Relaxed surfaces of LiTlBa2Mg4P4W2O24 (R3)

Miller indices refer to the conventional cell with roughly a = 5.0 Å, c = 67.8 Å. A slab's termination, or an adsorbate's site, needn't be the most stable one. Unless it was free, the lattice is the bulk crystal's, which may come from another functional.

A (0001) slab (2 Ba, 1 Li, 4 Mg, 24 O, 4 P, 1 Tl and 2 W atoms), relaxed in r2SCAN:
38
Lattice="4.9844 0 0 -2.4922 4.3166 0 0 0 38.1206" pbc="T T F"
O 0 2.878 7.927
W 0 2.878 9.625
O 1.632 0.017 10.281
O 4.153 1.405 10.281
O 1.691 2.895 10.281
Mg 2.492 1.439 11.431
Mg 0 0 11.53
O 0.776 1.625 12.628
O -1.473 2.832 12.628
O 0.697 4.176 12.628
P 0 2.878 13.152
O 0 2.878 14.664
Ba 2.492 1.439 15.233
O 0 0 15.759
P 0 0 17.27
O 1.468 0.114 17.787
O 4.152 1.214 17.787
O 1.857 2.988 17.787
Li 2.492 1.439 19.063
Tl 0 2.878 19.063
O 3.516 0.114 20.339
O 0.833 1.214 20.339
O 3.127 2.988 20.339
P 0 0 20.856
O 0 0 22.366
Ba 2.492 1.439 22.892
O 0 2.878 23.461
P 0 2.878 24.974
O -0.776 1.625 25.497
O 1.473 2.832 25.497
O -0.697 4.176 25.497
Mg 0 0 26.595
Mg 2.492 1.439 26.695
O 3.352 0.017 27.844
O 0.831 1.405 27.844
O 3.293 2.895 27.844
W 0 2.878 28.501
O 0 2.878 30.198

A (0001) slab (4 Ba, 2 Li, 8 Mg, 48 O, 8 P, 2 Tl and 4 W atoms), relaxed in r2SCAN with the first 40 atoms held:
76
Lattice="4.9844 0 0 -2.4922 4.3166 0 0 0 60.6958" pbc="T T F"
Li 2.492 1.439 19.068
Tl 0 2.878 19.065
O 3.517 0.114 20.341
O 0.833 1.214 20.341
O 3.127 2.988 20.341
P 0 0 20.858
O 0 0 22.368
Ba 2.492 1.439 22.895
O 0 2.878 23.46
P 0 2.878 24.973
O -0.779 1.626 25.495
O 1.474 2.828 25.495
O -0.694 4.179 25.495
Mg 0 0 26.581
Mg 2.492 1.439 26.706
O 3.355 0.001 27.837
O 0.815 1.41 27.837
O 3.306 2.905 27.837
W 0 2.878 28.513
O 0 2.878 30.221
O 2.492 1.439 30.475
W 2.492 1.439 32.183
O -0.814 1.447 32.86
O 1.646 2.888 32.86
O -0.832 4.298 32.86
Mg 0 0 34.015
Mg 0 2.878 34.096
O 3.266 0.184 35.203
O 1.019 1.396 35.203
O 3.192 2.736 35.203
P 2.492 1.439 35.726
O 2.492 1.439 37.238
Ba 0 0 37.812
O 0 2.878 38.337
P 0 2.878 39.847
O -0.635 1.549 40.364
O 1.468 2.992 40.364
O -0.833 4.092 40.364
Li 0 0 41.643
Tl 2.492 1.439 41.64
O 0 2.878 7.927
W 0 2.878 9.625
O 1.632 0.017 10.281
O 4.153 1.405 10.281
O 1.691 2.895 10.281
Mg 2.492 1.439 11.431
Mg 0 0 11.53
O 0.776 1.625 12.628
O -1.473 2.832 12.628
O 0.697 4.176 12.628
P 0 2.878 13.152
O 0 2.878 14.664
Ba 2.492 1.439 15.233
O 0 0 15.759
P 0 0 17.27
O 1.468 0.114 17.787
O 4.152 1.214 17.787
O 1.857 2.988 17.787
O 0.635 1.549 42.914
O -1.468 2.992 42.914
O 0.833 4.092 42.914
P 0 2.878 43.431
O 0 2.878 44.941
Ba 0 0 45.467
O 2.492 1.439 46.036
P 2.492 1.439 47.549
O 1.716 0.186 48.073
O 3.965 1.393 48.073
O 1.795 2.737 48.073
Mg 0 2.878 49.171
Mg 0 0 49.27
O 0.801 1.456 50.419
O -1.632 2.895 50.419
O 0.831 4.282 50.419
W 2.492 1.439 51.076
O 2.492 1.439 52.773
